Relaxed crystal structures

Na4ZnO3 (Cc), relaxed in r2SCAN:
{"group": "Cc", "cell": {"a": 11.031, "b": 5.769, "c": 8.041, "beta": 113.47}, "sites": [["Na", "4a", 0, 0.1584, 0], ["Na", "4a", 0.0806, 0.2829, 0.6942], ["Na", "4a", 0.1729, 0.1613, 0.4063], ["Na", "4a", 0.2689, 0.3451, 0.1012], ["Zn", "4a", 0.4069, 0.1476, 0.7869], ["O", "4a", 0.0705, 0.5004, 0.9359], ["O", "4a", 0.2394, 0.0098, 0.6985], ["O", "4a", 0.4507, 0.4536, 0.7369]]}

Zn(OH)2·H2O (Cc), relaxed in r2SCAN:
{"group": "Cc", "cell": {"a": 7.71, "b": 7.693, "c": 6.196, "beta": 129.09}, "sites": [["Zn", "4a", 0, 0.8737, 0], ["O", "4a", 0.4923, 0.8622, -0.0015], ["O", "4a", 0.9208, 0.9392, 0.2356], ["O", "4a", 0.3215, 0.8256, 0.2604], ["H", "4a", 0.4307, 0.8416, 0.0965], ["H", "4a", 0.4693, 0.7518, 0.9011], ["H", "4a", 0.7612, 0.9191, 0.1383], ["H", "4a", 0.3863, 0.0622, 0.8552]]}

Zn(OH)2·H2O (P1), relaxed in r2SCAN:
{"group": "P1", "cell": {"a": 6.406, "b": 6.023, "c": 6.37, "alpha": 104.2, "beta": 103.99, "gamma": 90.54}, "sites": [["Zn", "1a", 0.248, 0.8218, 0.0601], ["Zn", "1a", 0.0284, 0.2522, 0.8402], ["Zn", "1a", 0.8078, 0.0697, 0.2487], ["O", "1a", 0.1802, 0.9659, 0.8126], ["O", "1a", 0.8264, 0.2533, 0.0283], ["O", "1a", 0.9877, 0.8263, 0.1684], ["O", "1a", 0.5284, 0.9482, 0.2686], ["O", "1a", 0.2739, 0.4876, 0.9586], ["O", "1a", 0.8973, 0.2957, 0.5433], ["O", "1a", 0.5536, 0.5357, 0.3889], ["O", "1a", 0.1629, 0.5967, 0.4784], ["O", "1a", 0.4753, 0.1891, 0.6831], ["H", "1a", 0.6783, 0.4709, 0.4712], ["H", "1a", 0.3108, 0.5699, 0.4645], ["H", "1a", 0.4039, 0.3261, 0.7394], ["H", "1a", 0.5938, 0.6882, 0.376], ["H", "1a", 0.1709, 0.7307, 0.6075], ["H", "1a", 0.6094, 0.2049, 0.803], ["H", "1a", 0.8167, 0.4131, 0.0986], ["H", "1a", 0.0315, 0.7434, 0.2843], ["H", "1a", 0.3079, 0.0238, 0.7768], ["H", "1a", 0.5017, 0.0492, 0.4037], ["H", "1a", 0.3725, 0.4526, 0.0865], ["H", "1a", 0.0066, 0.3988, 0.5222]]}

Zn(OH)2·H2O (P1), relaxed in PBEsol:
{"group": "P1", "cell": {"a": 6.344, "b": 5.949, "c": 6.299, "alpha": 104.21, "beta": 103.87, "gamma": 89.98}, "sites": [["Zn", "1a", 0.248, 0.8218, 0.0601], ["Zn", "1a", 0.0285, 0.2535, 0.836], ["Zn", "1a", 0.8078, 0.0638, 0.2521], ["O", "1a", 0.1839, 0.9629, 0.8077], ["O", "1a", 0.8253, 0.25, 0.0267], ["O", "1a", 0.9851, 0.8144, 0.1667], ["O", "1a", 0.5282, 0.9408, 0.2797], ["O", "1a", 0.2807, 0.4829, 0.9554], ["O", "1a", 0.8884, 0.3043, 0.5407], ["O", "1a", 0.5367, 0.5307, 0.3848], ["O", "1a", 0.154, 0.5979, 0.4795], ["O", "1a", 0.4776, 0.1808, 0.6918], ["H", "1a", 0.6675, 0.4621, 0.466], ["H", "1a", 0.3057, 0.5641, 0.4622], ["H", "1a", 0.4054, 0.3235, 0.755], ["H", "1a", 0.574, 0.6895, 0.3703], ["H", "1a", 0.1652, 0.7393, 0.6132], ["H", "1a", 0.6177, 0.1977, 0.8142], ["H", "1a", 0.8168, 0.4143, 0.099], ["H", "1a", 0.0362, 0.7322, 0.2893], ["H", "1a", 0.3164, 0.0259, 0.7728], ["H", "1a", 0.501, 0.0456, 0.4195], ["H", "1a", 0.3753, 0.4509, 0.0936], ["H", "1a", 0.0006, 0.411, 0.5173]]}

Zn(OH)2·H2O (P31c), relaxed in r2SCAN:
{"group": "P31c", "cell": {"a": 9.936, "c": 6.192}, "sites": [["Zn", "6c", 0.3625, 0.8863, 0], ["O", "6c", 0.3408, 0.9636, 0.2801], ["O", "6c", 0.1649, 0.6901, 0.9549], ["O", "6c", 0.3267, 0.2191, 0.0786], ["H", "6c", 0.3811, 0.123, 0.8591], ["H", "6c", 0.2985, 0.3774, 0.01], ["H", "6c", 0.399, 0.2685, 0.2015], ["H", "6c", 0.2655, 0.1138, 0.1322]]}

K4ZnO3 (Cc), relaxed in r2SCAN:
{"group": "Cc", "cell": {"a": 12.481, "b": 6.323, "c": 9.158, "beta": 115.51}, "sites": [["K", "4a", 0, 0.2114, 0], ["K", "4a", 0.1322, 0.271, 0.7224], ["K", "4a", 0.2296, 0.1484, 0.4603], ["K", "4a", 0.3223, 0.3195, 0.1133], ["Zn", "4a", 0.4733, 0.1623, 0.8336], ["O", "4a", 0.1198, 0.5086, 0.9548], ["O", "4a", 0.3293, 0.0234, 0.7898], ["O", "4a", 0.4999, 0.4396, 0.7773]]}

CsK3ZnO3 (Cc), relaxed in r2SCAN:
{"group": "Cc", "cell": {"a": 12.733, "b": 6.483, "c": 9.019, "beta": 111.1}, "sites": [["K", "4a", 0, 0.2236, 0], ["K", "4a", 0.1281, 0.2717, 0.7145], ["K", "4a", 0.2236, 0.1507, 0.4421], ["Cs", "4a", 0.324, 0.3206, 0.0992], ["Zn", "4a", 0.473, 0.177, 0.8311], ["O", "4a", 0.1079, 0.5204, 0.9392], ["O", "4a", 0.3287, 0.0619, 0.7824], ["O", "4a", 0.5119, 0.4493, 0.788]]}

Zn(OH)2·H2O (R3), relaxed in r2SCAN:
{"group": "R3", "cell": {"a": 9.622, "c": 8.925}, "sites": [["Zn", "9b", 0.2027, 0.9834, 0.0433], ["O", "9b", 0.1964, 0.1803, 0.013], ["O", "9b", 0.2704, 0.9713, 0.2504], ["O", "9b", 0.1961, 0.2298, 0.4721], ["H", "9b", 0.302, 0.2787, 0.4234], ["H", "9b", 0.125, 0.233, 0.3955], ["H", "9b", 0.2905, 0.4016, 0.5908], ["H", "9b", 0.2627, 0.0538, 0.5794]]}
